Relaxed surfaces of Ba3ZrNb2O9 (P63/mmc)

Miller indices refer to the conventional cell with roughly a = 5.9 Å, c = 14.4 Å. A slab's termination, or an adsorbate's site, needn't be the most stable one. Unless it was free, the lattice is the bulk crystal's, which may come from another functional.

A (0001) slab (12 Ba, 8 Nb, 36 O and 4 Zr atoms), relaxed in r2SCAN:
60
Lattice="5.9715 0 0 0 10.3429 0 0 0 29.9846" pbc="T T F"
Zr 0 0.007 8.072
O 0 1.764 8.895
O 1.525 9.521 8.901
O 4.447 9.521 8.901
O 1.475 4.249 9.218
O 4.496 4.249 9.218
O 2.986 6.923 9.33
Ba 0 6.777 9.393
Ba 2.986 1.895 9.455
Nb 0 3.492 9.981
Nb 2.986 8.585 10.076
Ba 2.986 5.151 11.287
O 1.471 7.928 11.43
O 4.501 7.928 11.43
O 2.986 10.308 11.434
O 1.345 2.579 11.478
O 4.626 2.579 11.478
O 0 5.022 11.464
Ba 0 10.338 11.527
Nb 2.986 8.618 12.638
Nb 0 3.418 12.785
Ba 2.986 1.692 13.595
Ba 0 6.912 13.589
O 2.986 6.881 13.718
O 0 1.747 13.85
O 1.471 4.274 13.8
O 4.501 4.274 13.8
O 1.502 9.487 13.82
O 4.47 9.487 13.82
Zr 2.986 5.212 14.96
Zr 0 10.303 15.025
O 2.986 3.424 16.135
O 1.515 0.897 16.184
O 4.457 0.897 16.184
O 1.484 6.027 16.165
O 4.487 6.027 16.165
O 0 8.634 16.266
Ba 0 3.48 16.39
Ba 2.986 8.602 16.396
Nb 2.986 1.754 17.2
Nb 0 6.896 17.347
O 2.986 0.149 18.521
O 1.64 2.593 18.507
O 4.331 2.593 18.507
Ba 2.986 5.176 18.458
O 0 5.206 18.551
O 1.515 7.587 18.555
O 4.457 7.587 18.555
Ba 0 0.021 18.697
Nb 0 6.929 19.909
Nb 2.986 1.679 20.004
Ba 0 3.276 20.53
Ba 2.986 8.738 20.592
O 0 8.591 20.655
O 1.511 0.923 20.767
O 4.461 0.923 20.767
O 2.986 3.408 21.09
O 1.461 5.993 21.084
O 4.51 5.993 21.084
Zr 2.986 5.165 21.913

A (0001) slab with CO added as an adsorbate (24 Ba, 1 C, 16 Nb, 73 O and 8 Zr atoms), relaxed in r2SCAN with the first 62 atoms held:
122
Lattice="5.9715 10.3429 0 -5.9715 10.3429 0 0 0 29.9846" pbc="T T F"
Zr 0 0.007 6.822
Zr 0 10.35 6.822
O 0 1.764 7.645
O 0 12.107 7.645
O -4.447 9.521 7.651
O -1.525 9.521 7.651
O 1.525 9.521 7.651
O 4.447 9.521 7.651
O -1.475 4.249 7.968
O 1.475 4.249 7.968
O -1.475 14.592 7.968
O 1.475 14.592 7.968
Ba 0 6.777 8.143
O -2.986 6.923 8.08
O 2.986 6.923 8.08
Ba 0 17.12 8.143
Ba -2.986 12.238 8.205
Ba 2.986 12.238 8.205
Nb 0 3.492 8.731
Nb 0 13.835 8.731
Nb -2.986 8.585 8.826
Nb 2.986 8.585 8.826
Ba -2.986 15.494 10.037
Ba 2.986 15.494 10.037
O -1.345 2.579 10.228
O 1.345 2.579 10.228
O 0 5.022 10.214
O -4.501 7.928 10.18
O -1.471 7.928 10.18
O 1.471 7.928 10.18
O 4.501 7.928 10.18
O -2.986 10.308 10.184
O 2.986 10.308 10.184
O -1.345 12.921 10.228
O 1.345 12.921 10.228
O 0 15.365 10.214
Ba 0 10.338 10.277
Ba 0 20.681 10.277
Nb -2.986 8.618 11.388
Nb 2.986 8.618 11.388
Nb 0 3.418 11.535
Nb 0 13.761 11.535
Ba 0 6.912 12.339
Ba -2.986 12.035 12.345
Ba 2.986 12.035 12.345
Ba 0 17.255 12.339
O -2.986 6.881 12.468
O 2.986 6.881 12.468
O 0 1.747 12.6
O -1.471 4.274 12.55
O 1.471 4.274 12.55
O -4.47 9.487 12.57
O -1.502 9.487 12.57
O 1.502 9.487 12.57
O 4.47 9.487 12.57
O 0 12.09 12.6
O -1.471 14.617 12.55
O 1.471 14.617 12.55
Zr -2.986 5.212 13.71
Zr 2.986 5.212 13.71
Zr 0 10.303 13.775
Zr 0 20.645 13.775
O -1.461 5.989 14.91
O 1.508 6.066 14.928
O 1.543 11.215 14.933
O -1.496 11.278 14.94
O 4.471 11.284 14.923
O -3.024 13.762 14.895
O 2.947 13.762 14.898
O -1.46 16.334 14.905
O 1.509 16.406 14.928
O -0.051 8.64 15.019
O -4.431 11.205 14.95
O -0.056 18.983 15.013
Ba 0 3.485 15.135
Ba -2.987 8.6 15.15
Ba 2.978 8.593 15.145
Ba 0.005 13.825 15.14
Nb 2.994 12.08 15.948
Nb -2.977 12.096 15.951
Nb -0.01 6.9 16.106
Nb -0.008 17.244 16.094
Ba 2.974 5.171 17.206
Ba 2.97 15.503 17.226
O 0.124 5.21 17.304
O -1.582 7.451 17.295
O 1.419 7.743 17.323
O -2.872 10.531 17.298
O 3.084 10.539 17.26
O -4.358 12.835 17.283
O 1.627 12.833 17.278
O -1.696 13.001 17.273
O 4.274 12.986 17.259
O 0.111 15.555 17.299
O -1.577 17.805 17.289
O 1.425 18.088 17.31
Ba -0.001 0.03 17.471
Ba 0.012 10.373 17.483
Nb -0.005 6.926 18.671
Nb 0.01 17.275 18.651
Nb -2.99 12.045 18.804
Nb 2.979 12.109 18.833
Ba -0.005 3.312 19.29
Ba 0.013 13.657 19.327
O -0.319 8.566 19.42
Ba -2.987 8.748 19.361
Ba 2.997 8.78 19.361
O -0.289 18.911 19.413
O -4.368 11.11 19.547
O 1.597 11.135 19.533
O 4.509 11.41 19.534
O -1.451 11.434 19.559
O -1.251 5.725 19.841
O 1.633 6.273 19.825
O -3.188 13.776 19.836
O 2.814 13.782 19.814
O 1.622 16.546 19.761
O -1.274 16.113 19.858
Zr -2.946 15.547 20.629
Zr -2.948 5.26 20.733
C 2.777 15.197 22.899
O 2.672 15.06 24.049

A (0001) slab with CO added as an adsorbate (24 Ba, 1 C, 16 Nb, 73 O and 8 Zr atoms), relaxed in r2SCAN with the first 62 atoms held:
122
Lattice="5.9715 10.3429 0 -5.9715 10.3429 0 0 0 29.9846" pbc="T T F"
Zr 0 0.007 6.822
Zr 0 10.35 6.822
O 0 1.764 7.645
O 0 12.107 7.645
O -4.447 9.521 7.651
O -1.525 9.521 7.651
O 1.525 9.521 7.651
O 4.447 9.521 7.651
O -1.475 4.249 7.968
O 1.475 4.249 7.968
O -1.475 14.592 7.968
O 1.475 14.592 7.968
Ba 0 6.777 8.143
O -2.986 6.923 8.08
O 2.986 6.923 8.08
Ba 0 17.12 8.143
Ba -2.986 12.238 8.205
Ba 2.986 12.238 8.205
Nb 0 3.492 8.731
Nb 0 13.835 8.731
Nb -2.986 8.585 8.826
Nb 2.986 8.585 8.826
Ba -2.986 15.494 10.037
Ba 2.986 15.494 10.037
O -1.345 2.579 10.228
O 1.345 2.579 10.228
O 0 5.022 10.214
O -4.501 7.928 10.18
O -1.471 7.928 10.18
O 1.471 7.928 10.18
O 4.501 7.928 10.18
O -2.986 10.308 10.184
O 2.986 10.308 10.184
O -1.345 12.921 10.228
O 1.345 12.921 10.228
O 0 15.365 10.214
Ba 0 10.338 10.277
Ba 0 20.681 10.277
Nb -2.986 8.618 11.388
Nb 2.986 8.618 11.388
Nb 0 3.418 11.535
Nb 0 13.761 11.535
Ba 0 6.912 12.339
Ba -2.986 12.035 12.345
Ba 2.986 12.035 12.345
Ba 0 17.255 12.339
O -2.986 6.881 12.468
O 2.986 6.881 12.468
O 0 1.747 12.6
O -1.471 4.274 12.55
O 1.471 4.274 12.55
O -4.47 9.487 12.57
O -1.502 9.487 12.57
O 1.502 9.487 12.57
O 4.47 9.487 12.57
O 0 12.09 12.6
O -1.471 14.617 12.55
O 1.471 14.617 12.55
Zr -2.986 5.212 13.71
Zr 2.986 5.212 13.71
Zr 0 10.303 13.775
Zr 0 20.645 13.775
O 1.467 6.002 14.89
O -1.507 6.062 14.919
O 4.425 11.22 14.939
O -4.472 11.277 14.948
O 1.5 11.295 14.935
O -2.951 13.76 14.897
O 3.025 13.762 14.915
O 1.451 16.331 14.898
O -1.515 16.412 14.922
O 0.059 8.648 15.005
O -1.549 11.203 14.951
O 0.045 18.987 15.022
Ba -0.011 3.478 15.134
Ba 2.994 8.595 15.15
Ba 0.009 13.83 15.137
Ba -2.989 8.588 15.194
Nb -2.99 12.1 15.944
Nb 2.979 12.074 15.96
Nb 0.01 6.9 16.081
Nb 0.006 17.237 16.105
Ba 2.986 5.178 17.204
Ba -2.968 5.162 17.256
O -0.048 5.194 17.258
O 1.559 7.494 17.282
O -1.423 7.736 17.288
O -3.096 10.569 17.326
O 2.881 10.551 17.275
O -1.622 12.816 17.275
O 4.351 12.805 17.302
O -4.262 12.986 17.28
O 1.719 12.973 17.293
O -0.154 15.548 17.284
O 1.575 17.761 17.285
O -1.412 18.095 17.335
Ba -5.957 10.345 17.522
Ba -0.025 10.336 17.496
Nb -0.048 6.902 18.636
Nb 0.008 17.266 18.669
Nb -3 12.024 18.826
Nb 3.006 12.082 18.879
Ba -0.022 3.364 19.285
Ba -0.007 13.613 19.273
O 0.234 8.539 19.432
Ba 2.919 8.745 19.365
O 0.367 18.883 19.429
O -1.611 6.077 19.636
O 4.352 11.072 19.564
O -1.598 11.154 19.595
O -4.525 11.443 19.61
O 1.475 11.37 19.563
Ba -2.911 8.734 19.672
O -2.793 13.799 19.783
O 3.186 13.774 19.828
O 1.189 15.972 19.808
O -1.642 16.632 19.827
O 1.282 5.788 19.864
Zr 2.949 5.205 20.626
Zr 2.867 15.668 20.743
C -3.173 7.065 22.047
O -3.173 8.09 22.637

A (0001) slab with CO added as an adsorbate (24 Ba, 1 C, 16 Nb, 73 O and 8 Zr atoms), relaxed in r2SCAN with the first 62 atoms held:
122
Lattice="5.9715 10.3429 0 -5.9715 10.3429 0 0 0 29.9846" pbc="T T F"
Zr 0 0.007 6.822
Zr 0 10.35 6.822
O 0 1.764 7.645
O 0 12.107 7.645
O -4.447 9.521 7.651
O -1.525 9.521 7.651
O 1.525 9.521 7.651
O 4.447 9.521 7.651
O -1.475 4.249 7.968
O 1.475 4.249 7.968
O -1.475 14.592 7.968
O 1.475 14.592 7.968
Ba 0 6.777 8.143
O -2.986 6.923 8.08
O 2.986 6.923 8.08
Ba 0 17.12 8.143
Ba -2.986 12.238 8.205
Ba 2.986 12.238 8.205
Nb 0 3.492 8.731
Nb 0 13.835 8.731
Nb -2.986 8.585 8.826
Nb 2.986 8.585 8.826
Ba -2.986 15.494 10.037
Ba 2.986 15.494 10.037
O -1.345 2.579 10.228
O 1.345 2.579 10.228
O 0 5.022 10.214
O -4.501 7.928 10.18
O -1.471 7.928 10.18
O 1.471 7.928 10.18
O 4.501 7.928 10.18
O -2.986 10.308 10.184
O 2.986 10.308 10.184
O -1.345 12.921 10.228
O 1.345 12.921 10.228
O 0 15.365 10.214
Ba 0 10.338 10.277
Ba 0 20.681 10.277
Nb -2.986 8.618 11.388
Nb 2.986 8.618 11.388
Nb 0 3.418 11.535
Nb 0 13.761 11.535
Ba 0 6.912 12.339
Ba -2.986 12.035 12.345
Ba 2.986 12.035 12.345
Ba 0 17.255 12.339
O -2.986 6.881 12.468
O 2.986 6.881 12.468
O 0 1.747 12.6
O -1.471 4.274 12.55
O 1.471 4.274 12.55
O -4.47 9.487 12.57
O -1.502 9.487 12.57
O 1.502 9.487 12.57
O 4.47 9.487 12.57
O 0 12.09 12.6
O -1.471 14.617 12.55
O 1.471 14.617 12.55
Zr -2.986 5.212 13.71
Zr 2.986 5.212 13.71
Zr 0 10.303 13.775
Zr 0 20.645 13.775
O 1.456 5.988 14.9
O -1.512 6.073 14.915
O -1.544 11.216 14.946
O -4.469 11.29 14.936
O 1.5 11.282 14.941
O -2.944 13.76 14.912
O 3.026 13.762 14.906
O 1.463 16.346 14.886
O -1.509 16.406 14.921
O 0.053 8.647 15.023
O 4.425 11.206 14.952
O 0.055 18.991 15.008
Ba 0.004 3.484 15.134
Ba -2.978 8.591 15.148
Ba -0.009 13.825 15.13
Ba 2.985 8.588 15.184
Nb 2.977 12.094 15.949
Nb -2.993 12.079 15.959
Nb 0.006 6.894 16.098
Nb 0.011 17.244 16.083
Ba -2.988 5.176 17.204
O -0.166 5.201 17.274
O 1.574 7.426 17.298
O -1.425 7.744 17.321
O 2.862 10.549 17.312
O -3.09 10.556 17.286
O -1.624 12.814 17.302
O 4.349 12.798 17.294
O -4.259 12.977 17.286
O 1.709 12.98 17.283
Ba -2.965 15.503 17.26
O -0.041 15.538 17.256
O 1.572 17.824 17.272
O -1.418 18.083 17.302
Ba 5.958 10.335 17.498
Ba -0.002 10.355 17.506
Nb -0.024 17.243 18.641
Nb -0.005 6.922 18.656
Nb 2.979 12.01 18.831
Nb -2.975 12.085 18.877
Ba -0.002 3.293 19.264
Ba -0.021 13.693 19.279
O 0.311 8.549 19.421
Ba -3.019 8.745 19.369
O 0.289 18.873 19.427
Ba 3.012 8.695 19.548
O -1.621 11.092 19.572
O 4.347 11.076 19.582
O -4.511 11.389 19.564
O 1.438 11.427 19.589
O -1.592 16.418 19.633
O 1.218 5.651 19.771
O -1.638 6.263 19.822
O -2.807 13.781 19.831
O 3.196 13.761 19.819
O 1.289 16.102 19.86
Zr 2.954 15.526 20.629
Zr 2.888 5.311 20.732
O 2.86 7.216 21.85
C 2.785 6.347 22.747

A (0001) slab (24 Ba, 16 Nb, 72 O and 8 Zr atoms), relaxed in r2SCAN with the first 62 atoms held:
120
Lattice="5.9715 10.3429 0 -5.9715 10.3429 0 0 0 29.9846" pbc="T T F"
Zr 0 0.007 6.822
Zr 0 10.35 6.822
O 0 1.764 7.645
O 0 12.107 7.645
O -4.447 9.521 7.651
O -1.525 9.521 7.651
O 1.525 9.521 7.651
O 4.447 9.521 7.651
O -1.475 4.249 7.968
O 1.475 4.249 7.968
O -1.475 14.592 7.968
O 1.475 14.592 7.968
Ba 0 6.777 8.143
O -2.986 6.923 8.08
O 2.986 6.923 8.08
Ba 0 17.12 8.143
Ba -2.986 12.238 8.205
Ba 2.986 12.238 8.205
Nb 0 3.492 8.731
Nb 0 13.835 8.731
Nb -2.986 8.585 8.826
Nb 2.986 8.585 8.826
Ba -2.986 15.494 10.037
Ba 2.986 15.494 10.037
O -1.345 2.579 10.228
O 1.345 2.579 10.228
O 0 5.022 10.214
O -4.501 7.928 10.18
O -1.471 7.928 10.18
O 1.471 7.928 10.18
O 4.501 7.928 10.18
O -2.986 10.308 10.184
O 2.986 10.308 10.184
O -1.345 12.921 10.228
O 1.345 12.921 10.228
O 0 15.365 10.214
Ba 0 10.338 10.277
Ba 0 20.681 10.277
Nb -2.986 8.618 11.388
Nb 2.986 8.618 11.388
Nb 0 3.418 11.535
Nb 0 13.761 11.535
Ba 0 6.912 12.339
Ba -2.986 12.035 12.345
Ba 2.986 12.035 12.345
Ba 0 17.255 12.339
O -2.986 6.881 12.468
O 2.986 6.881 12.468
O 0 1.747 12.6
O -1.471 4.274 12.55
O 1.471 4.274 12.55
O -4.47 9.487 12.57
O -1.502 9.487 12.57
O 1.502 9.487 12.57
O 4.47 9.487 12.57
O 0 12.09 12.6
O -1.471 14.617 12.55
O 1.471 14.617 12.55
Zr -2.986 5.212 13.71
Zr 2.986 5.212 13.71
Zr 0 10.303 13.775
Zr 0 20.645 13.775
O -2.946 13.794 14.849
O 1.457 6.006 14.9
O -1.51 6.065 14.917
O -1.49 11.189 14.935
O 4.404 11.208 14.939
O -4.526 11.266 14.922
O 1.521 11.284 14.933
O 3.03 13.762 14.911
O 1.461 16.332 14.898
O -1.504 16.42 14.919
O 0.072 8.627 14.999
O 0.03 18.969 15.003
Ba 0.043 3.471 15.141
Ba 2.992 8.582 15.147
Ba -0.049 13.814 15.137
Ba -2.984 8.631 15.152
Nb 2.978 12.096 15.944
Nb -2.994 12.08 15.992
Nb 0.002 6.9 16.094
Nb 0.015 17.239 16.1
Ba -2.982 5.178 17.205
O -3.108 10.415 17.218
O -1.553 12.952 17.195
O -4.329 13.123 17.182
Ba -2.959 15.482 17.187
O -0.151 5.227 17.303
O 1.564 7.461 17.293
O -1.425 7.744 17.304
O 2.879 10.546 17.295
O 4.346 12.781 17.305
O 1.729 12.958 17.291
O -0.082 15.56 17.293
O 1.576 17.794 17.282
O -1.417 18.071 17.326
Ba 0.008 10.368 17.448
Ba 5.955 10.338 17.464
Nb -3 12.034 18.581
Nb -0.018 6.932 18.655
Nb 0.007 17.251 18.666
Nb 3.014 12.018 18.854
Ba 0.059 3.299 19.279
Ba -0.059 13.577 19.29
O 0.264 8.572 19.409
Ba 2.957 8.693 19.356
Ba -2.969 8.828 19.363
O -1.541 11.214 19.41
O -4.571 11.459 19.406
O 0.329 18.876 19.427
O 4.335 11.018 19.579
O 1.486 11.383 19.584
O -1.645 6.246 19.81
O -2.855 13.788 19.804
O 3.231 13.755 19.842
O 1.287 16.057 19.849
O -1.613 16.533 19.805
O 1.301 5.8 19.854
Zr 2.947 5.159 20.639
Zr 2.952 15.523 20.637

A (0001) slab (24 Ba, 16 Nb, 72 O and 8 Zr atoms), relaxed in HSE06+D4 with the first 62 atoms held:
120
Lattice="5.9715 10.3429 0 -5.9715 10.3429 0 0 0 29.9846" pbc="T T F"
Zr 0 0.007 6.822
Zr 0 10.35 6.822
O 0 1.764 7.645
O 0 12.107 7.645
O -4.447 9.521 7.651
O -1.525 9.521 7.651
O 1.525 9.521 7.651
O 4.447 9.521 7.651
O -1.475 4.249 7.968
O 1.475 4.249 7.968
O -1.475 14.592 7.968
O 1.475 14.592 7.968
Ba 0 6.777 8.143
O -2.986 6.923 8.08
O 2.986 6.923 8.08
Ba 0 17.12 8.143
Ba -2.986 12.238 8.205
Ba 2.986 12.238 8.205
Nb 0 3.492 8.731
Nb 0 13.835 8.731
Nb -2.986 8.585 8.826
Nb 2.986 8.585 8.826
Ba -2.986 15.494 10.037
Ba 2.986 15.494 10.037
O -1.345 2.579 10.228
O 1.345 2.579 10.228
O 0 5.022 10.214
O -4.501 7.928 10.18
O -1.471 7.928 10.18
O 1.471 7.928 10.18
O 4.501 7.928 10.18
O -2.986 10.308 10.184
O 2.986 10.308 10.184
O -1.345 12.921 10.228
O 1.345 12.921 10.228
O 0 15.365 10.214
Ba 0 10.338 10.277
Ba 0 20.681 10.277
Nb -2.986 8.618 11.388
Nb 2.986 8.618 11.388
Nb 0 3.418 11.535
Nb 0 13.761 11.535
Ba 0 6.912 12.339
Ba -2.986 12.035 12.345
Ba 2.986 12.035 12.345
Ba 0 17.255 12.339
O -2.986 6.881 12.468
O 2.986 6.881 12.468
O 0 1.747 12.6
O -1.471 4.274 12.55
O 1.471 4.274 12.55
O -4.47 9.487 12.57
O -1.502 9.487 12.57
O 1.502 9.487 12.57
O 4.47 9.487 12.57
O 0 12.09 12.6
O -1.471 14.617 12.55
O 1.471 14.617 12.55
Zr -2.986 5.212 13.71
Zr 2.986 5.212 13.71
Zr 0 10.303 13.775
Zr 0 20.645 13.775
O -2.929 13.803 14.818
O 1.449 5.994 14.867
O -1.524 6.077 14.89
O -1.487 11.171 14.913
O 4.383 11.194 14.91
O -4.549 11.283 14.897
O 1.52 11.312 14.901
O 3.053 13.755 14.886
O 1.456 16.311 14.87
O -1.515 16.437 14.89
O 0.101 8.634 14.976
O 0.046 18.975 14.977
Ba 0.057 3.472 15.114
Ba -2.985 8.639 15.128
Ba 2.993 8.571 15.106
Ba -0.063 13.816 15.112
Nb 2.977 12.093 15.903
Nb -2.996 12.079 15.959
Nb 0.004 6.901 16.06
Nb 0.017 17.241 16.067
Ba -2.979 5.177 17.146
O -1.55 12.939 17.14
O -4.306 13.157 17.124
Ba -2.947 15.477 17.13
O -0.186 5.241 17.246
O 1.572 7.41 17.237
O -3.14 10.423 17.165
O 2.839 10.569 17.241
O 1.766 12.983 17.237
O -0.114 15.572 17.233
O 1.584 17.753 17.225
O -1.394 7.772 17.251
O 4.351 12.739 17.252
O -1.389 18.09 17.274
Ba 5.95 10.337 17.445
Ba 0.003 10.375 17.422
Nb -3.009 12.042 18.498
Nb -0.014 6.934 18.587
Nb 0.016 17.244 18.599
Nb 3.013 12.033 18.8
Ba 0.068 3.314 19.197
Ba -0.078 13.573 19.222
O 0.315 8.562 19.329
Ba 2.957 8.69 19.275
Ba -2.961 8.844 19.297
O -1.568 11.208 19.332
O -4.584 11.5 19.326
O 0.376 18.855 19.354
O 4.289 10.988 19.511
O 1.475 11.446 19.519
O -1.666 6.28 19.723
O -2.834 13.809 19.719
O -1.632 16.555 19.726
O 1.291 5.772 19.782
O 3.285 13.763 19.757
O 1.275 16.015 19.763
Zr 2.947 5.165 20.547
Zr 2.953 15.529 20.531

A (0001) slab with CO added as an adsorbate (24 Ba, 1 C, 16 Nb, 73 O and 8 Zr atoms), relaxed in HSE06+D4 with the first 62 atoms held:
122
Lattice="5.9715 10.3429 0 -5.9715 10.3429 0 0 0 29.9846" pbc="T T F"
Zr 0 0.007 6.822
Zr 0 10.35 6.822
O 0 1.764 7.645
O 0 12.107 7.645
O -4.447 9.521 7.651
O -1.525 9.521 7.651
O 1.525 9.521 7.651
O 4.447 9.521 7.651
O -1.475 4.249 7.968
O 1.475 4.249 7.968
O -1.475 14.592 7.968
O 1.475 14.592 7.968
Ba 0 6.777 8.143
O -2.986 6.923 8.08
O 2.986 6.923 8.08
Ba 0 17.12 8.143
Ba -2.986 12.238 8.205
Ba 2.986 12.238 8.205
Nb 0 3.492 8.731
Nb 0 13.835 8.731
Nb -2.986 8.585 8.826
Nb 2.986 8.585 8.826
Ba -2.986 15.494 10.037
Ba 2.986 15.494 10.037
O -1.345 2.579 10.228
O 1.345 2.579 10.228
O 0 5.022 10.214
O -4.501 7.928 10.18
O -1.471 7.928 10.18
O 1.471 7.928 10.18
O 4.501 7.928 10.18
O -2.986 10.308 10.184
O 2.986 10.308 10.184
O -1.345 12.921 10.228
O 1.345 12.921 10.228
O 0 15.365 10.214
Ba 0 10.338 10.277
Ba 0 20.681 10.277
Nb -2.986 8.618 11.388
Nb 2.986 8.618 11.388
Nb 0 3.418 11.535
Nb 0 13.761 11.535
Ba 0 6.912 12.339
Ba -2.986 12.035 12.345
Ba 2.986 12.035 12.345
Ba 0 17.255 12.339
O -2.986 6.881 12.468
O 2.986 6.881 12.468
O 0 1.747 12.6
O -1.471 4.274 12.55
O 1.471 4.274 12.55
O -4.47 9.487 12.57
O -1.502 9.487 12.57
O 1.502 9.487 12.57
O 4.47 9.487 12.57
O 0 12.09 12.6
O -1.471 14.617 12.55
O 1.471 14.617 12.55
Zr -2.986 5.212 13.71
Zr 2.986 5.212 13.71
Zr 0 10.303 13.775
Zr 0 20.645 13.775
O 1.463 5.99 14.86
O -1.519 6.074 14.893
O -1.562 11.196 14.93
O 4.413 11.214 14.918
O -4.474 11.302 14.919
O 1.494 11.325 14.907
O -2.933 13.752 14.874
O 3.048 13.757 14.894
O 1.444 16.312 14.867
O -1.527 16.424 14.894
O 0.082 8.663 14.991
O 0.066 19 15.006
Ba -0.012 3.486 15.078
Ba 2.995 8.584 15.115
Ba 0.009 13.843 15.078
Ba -2.992 8.576 15.166
Nb -2.992 12.097 15.906
Nb 2.974 12.072 15.921
Nb 0.011 6.9 16.049
Nb 0.005 17.239 16.074
Ba -2.98 15.517 17.145
Ba -2.959 5.162 17.204
O -0.074 5.201 17.188
O 1.568 7.45 17.228
O -1.397 7.752 17.235
O 2.837 10.571 17.218
O -1.624 12.776 17.226
O -4.23 13.002 17.224
O 1.755 12.999 17.237
O -0.192 15.56 17.224
O 1.585 17.71 17.22
O -3.134 10.595 17.269
O 4.35 12.761 17.259
O -1.386 18.117 17.282
Ba -0.037 10.331 17.477
Ba -5.958 10.353 17.505
Nb -0.037 6.895 18.568
Nb 0.015 17.267 18.601
Nb -3.003 12.039 18.784
Nb 3.003 12.09 18.826
Ba -0.025 3.386 19.207
Ba -0.007 13.63 19.181
Ba 2.92 8.738 19.297
O 0.418 18.874 19.34
O 0.265 8.52 19.358
O -1.61 6.067 19.541
O 4.3 11.034 19.501
O -1.643 11.112 19.526
O 1.456 11.426 19.488
O -4.541 11.492 19.538
Ba -2.91 8.724 19.618
O -2.739 13.792 19.701
O 1.201 15.945 19.712
O 1.267 5.753 19.775
O 3.231 13.766 19.754
O -1.635 16.675 19.757
Zr 2.959 5.213 20.503
Zr 2.871 15.673 20.653
C -3.166 7.05 21.945
O -3.162 8.074 22.529
